Relaxed structures: RbSn2AsBr2

One point defect at a time was put into RbSn2AsBr2: Sn vacancy; Rb interstitial; Sn interstitial. The perfect cell has 24 atoms. Its lattice was held, and the atoms relaxed.

RbSn2AsBr2 (P-6m2), relaxed in PBE (CP2K):
{"group": "P-6m2", "cell": {"a": 4.336, "c": 12.468}, "sites": [["As", "1a", 0, 0, 0], ["Br", "2i", "2/3", "1/3", 0.3154], ["Rb", "1d", "1/3", "2/3", 0.5], ["Sn", "2h", "1/3", "2/3", 0.1358]]}

A neutral Sn vacancy in RbSn2AsBr2 (P-6m2), 24-atom cell, relaxed in PBEsol (our DFT code):
{"group": "P3m1", "cell": {"a": 8.407, "c": 12.202}, "sites": [["As", "1b", "1/3", "2/3", 0.0024], ["As", "3d", 0.3559, 0.178, 0.9938], ["Br", "1c", "2/3", "1/3", 0.322], ["Br", "1c", "2/3", "1/3", 0.6867], ["Br", "3d", 0.1607, 0.3214, 0.6835], ["Br", "3d", 0.1711, 0.3422, 0.3034], ["Rb", "1a", 0, 0, 0.4866], ["Rb", "3d", 0.007, 0.5035, 0.5004], ["Sn", "1a", 0, 0, 0.9397], ["Sn", "3d", 0.001, 0.5005, 0.8558], ["Sn", "3d", 0.0071, 0.5036, 0.1383]]}

A neutral Sn vacancy in RbSn2AsBr2 (P-6m2), 24-atom cell, relaxed in r2SCAN (our DFT code):
{"group": "P3m1", "cell": {"a": 8.508, "c": 12.396}, "sites": [["As", "1b", "1/3", "2/3", 0.0067], ["As", "3d", 0.3533, 0.1767, 0.9923], ["Br", "1c", "2/3", "1/3", 0.3265], ["Br", "1c", "2/3", "1/3", 0.6893], ["Br", "3d", 0.1609, 0.3219, 0.6808], ["Br", "3d", 0.1711, 0.3423, 0.3013], ["Rb", "1a", 0, 0, 0.4856], ["Rb", "3d", 0.0074, 0.5037, 0.5005], ["Sn", "1a", 0, 0, 0.9459], ["Sn", "3d", 0.0017, 0.5008, 0.857], ["Sn", "3d", 0.0087, 0.5044, 0.1379]]}

A neutral Sn vacancy in RbSn2AsBr2 (P-6m2), 24-atom cell, relaxed in PBE (CP2K):
{"group": "P3m1", "cell": {"a": 8.671, "c": 12.468}, "sites": [["As", "1b", "1/3", "2/3", 0.0014], ["As", "3d", 0.3566, 0.1783, 0.994], ["Br", "1c", "2/3", "1/3", 0.3209], ["Br", "1c", "2/3", "1/3", 0.6852], ["Br", "3d", 0.1628, 0.3255, 0.6821], ["Br", "3d", 0.1712, 0.3424, 0.3037], ["Rb", "1a", 0, 0, 0.4877], ["Rb", "3d", 0.0063, 0.5031, 0.4992], ["Sn", "1a", 0, 0, 0.9528], ["Sn", "3d", 0.001, 0.5005, 0.855], ["Sn", "3d", 0.0101, 0.505, 0.1378]]}

A neutral Rb interstitial in RbSn2AsBr2 (P-6m2), 24-atom cell, relaxed in PBEsol (our DFT code):
25
Lattice="8.407 0 0 -4.2035 7.2807 0 0 0 12.2016" pbc="T T T"
As 6.103 3.42 0.788
Sn 2.026 5.745 1.39
Sn 3.766 1.822 1.62
Sn -2.04 6.229 1.596
Sn 0.084 2.122 1.738
Br 5.921 0.954 3.539
Br -0.327 4.584 3.565
Br 4.707 6.26 3.886
Br 2.626 2.563 4.674
Rb 5.624 3.561 5.451
Rb 1.99 5.665 5.513
Rb -0.109 1.47 6.095
Rb -1.158 6.899 6.072
Br 4.522 5.83 7.548
Br 5.51 0.998 7.709
Br -0.133 4.291 7.842
Rb 2.962 3.221 7.943
Br 1.97 0.78 9.421
Sn 2.153 5.865 10.302
Sn -0.261 2.193 10.714
Sn -2.318 5.355 10.657
Sn 4.773 2.371 10.802
As 0.121 6.956 11.836
As 2.025 3.394 11.93
As 4.109 6.955 12.089

A neutral Rb interstitial in RbSn2AsBr2 (P-6m2), 24-atom cell, relaxed in r2SCAN (our DFT code):
25
Lattice="8.5079 0 0 -4.2539 7.368 0 0 0 12.3964" pbc="T T T"
As 6.106 3.573 0.848
Sn 1.972 5.978 1.427
Sn 3.797 1.972 1.476
Sn -2.183 6.429 1.586
Sn -0.06 2.454 1.903
Br 5.86 0.937 3.634
Br -0.321 4.645 3.654
Br 4.757 6.251 3.88
Br 2.649 2.602 4.839
Rb 5.699 3.567 5.556
Rb 2.029 5.715 5.635
Rb -0.12 1.447 6.117
Rb -1.158 6.968 6.107
Br 4.614 5.89 7.586
Br 5.566 0.971 7.793
Br -0.111 4.268 7.895
Rb 3.09 3.271 8.148
Br 1.897 0.816 9.495
Sn 2.061 5.779 10.556
Sn 5.404 2.317 10.836
Sn -2.288 5.355 10.901
Sn -0.095 1.953 10.954
As 0.191 7.202 11.997
As 4.156 6.863 12.223
As 1.789 3.476 12.308

A neutral Rb interstitial in RbSn2AsBr2 (P-6m2), 24-atom cell, relaxed in PBE (CP2K):
25
Lattice="8.6713 0 0 -4.3357 7.5096 0 0 0 12.4676" pbc="T T T"
As 6.173 3.599 0.857
Sn 2.059 5.89 1.338
Sn 3.761 1.99 1.498
Sn -2.142 6.505 1.629
Sn -0.242 2.173 1.949
Br 6.209 1.022 3.571
Br -0.348 4.711 3.652
Br 4.904 6.496 4.006
Br 2.695 2.567 4.857
Rb 5.762 3.641 5.509
Rb 2.079 5.799 5.555
Rb -1.211 7.046 6.272
Rb -0.085 1.5 6.389
Br 4.637 5.926 7.683
Br 5.66 1.003 7.796
Br -0.068 4.423 8.057
Rb 3.096 3.287 8.208
Br 1.914 0.775 9.54
Sn 2.248 6.153 10.477
Sn -2.35 5.544 10.948
Sn -0.12 2.233 11.03
Sn 5.147 2.404 11.004
As 2.221 3.571 12.032
As 0.127 7.189 12.069
As 4.238 7.184 12.388

A neutral Sn interstitial in RbSn2AsBr2 (P-6m2), 24-atom cell, relaxed in PBEsol (our DFT code):
25
Lattice="8.407 0 0 -4.2035 7.2807 0 0 0 12.2016" pbc="T T T"
Sn 4.214 0.899 0
As 6.384 2.736 0
As 1.634 3.063 0
As 0.292 5.324 0
As 4.653 6.416 0
Sn 0.001 1.492 1.653
Sn -1.865 5.001 1.756
Sn 2.509 5.791 1.886
Sn 3.755 2.936 2.056
Br 2.609 1.145 3.923
Br 0.613 4.633 4.002
Br 5.881 2.706 4.147
Br 3.936 6.407 4.296
Rb 5.34 0.028 6.101
Rb 0.106 1.959 6.101
Rb 3.23 3.696 6.101
Rb -1.885 5.451 6.101
Br 3.936 6.407 7.906
Br 5.881 2.706 8.054
Br 0.613 4.633 8.199
Br 2.609 1.145 8.279
Sn 3.755 2.936 10.145
Sn 2.509 5.791 10.315
Sn -1.865 5.001 10.445
Sn 0.001 1.492 10.549

A neutral Sn interstitial in RbSn2AsBr2 (P-6m2), 24-atom cell, relaxed in r2SCAN (our DFT code):
25
Lattice="8.5079 0 0 -4.2539 7.368 0 0 0 12.3964" pbc="T T T"
Sn 4.384 0.999 0
As 6.516 2.75 0
As 1.566 3.092 0
As 0.383 5.379 0
As 4.693 6.45 0
Sn -0.024 1.463 1.643
Sn -1.804 5.039 1.719
Sn 2.57 5.88 1.99
Sn 3.675 2.961 2.064
Br 2.62 1.204 3.962
Br 0.631 4.717 4.107
Br 5.918 2.741 4.188
Br 4.002 6.461 4.39
Rb 5.398 0.056 6.198
Rb 0.071 1.996 6.198
Rb 3.271 3.734 6.198
Rb -1.903 5.486 6.198
Br 4.002 6.461 8.006
Br 5.918 2.741 8.209
Br 0.631 4.717 8.29
Br 2.62 1.204 8.435
Sn 3.675 2.961 10.332
Sn 2.57 5.88 10.406
Sn -1.804 5.039 10.678
Sn -0.024 1.463 10.753

A neutral Sn interstitial in RbSn2AsBr2 (P-6m2), 24-atom cell, relaxed in PBE (CP2K):
25
Lattice="8.6713 0 0 -4.3357 7.5096 0 0 0 12.4676" pbc="T T T"
Sn 4.462 0.928 0
As 6.625 2.835 0
As 1.654 3.149 0
As 0.345 5.462 0
As 4.795 6.617 0
Sn 0.011 1.532 1.681
Sn -1.852 5.143 1.788
Sn 2.644 5.89 1.926
Sn 3.843 2.97 2.072
Br 2.661 1.207 4.029
Br 0.602 4.811 4.115
Br 6.034 2.824 4.233
Br 4.028 6.635 4.395
Rb 5.48 0.066 6.234
Rb 0.071 2.053 6.234
Rb 3.307 3.847 6.234
Rb -1.982 5.64 6.234
Br 4.028 6.635 8.073
Br 6.034 2.824 8.235
Br 2.661 1.207 8.438
Br 0.602 4.811 8.353
Sn 3.843 2.97 10.395
Sn 2.644 5.89 10.541
Sn -1.852 5.143 10.679
Sn 0.011 1.532 10.787
